Relaxed surfaces of AlCrS3 (Cmc21)

Miller indices refer to the conventional cell with roughly a = 3.6 Å, b = 19.7 Å, c = 5.9 Å. A slab's termination, or an adsorbate's site, needn't be the most stable one. Unless it was free, the lattice is the bulk crystal's, which may come from another functional.

A (010) slab (4 Al, 4 Cr and 12 S atoms, net moment 12 μB), relaxed in r2SCAN+rVV10:
20
Lattice="3.5963 0 0 0 5.8324 0 0 0 30.1929" pbc="T T F"
S 0 3.876 7.137
S 1.798 0.716 7.93
Al 1.798 2.917 8.081
Cr 0 5.438 9.047
S 1.798 4.079 10.044
S 0 1.156 10.944
Cr 1.798 2.521 11.932
Al 0 0.001 12.915
S 0 3.63 13.05
S 1.798 0.972 13.847
S 1.798 3.888 16.346
S 0 0.714 17.143
Al 0 2.917 17.278
Cr 1.798 5.437 18.261
S 0 4.073 19.249
S 1.798 1.163 20.149
Cr 0 2.522 21.146
Al 1.798 0.001 22.112
S 1.798 3.632 22.263
S 0 0.96 23.056
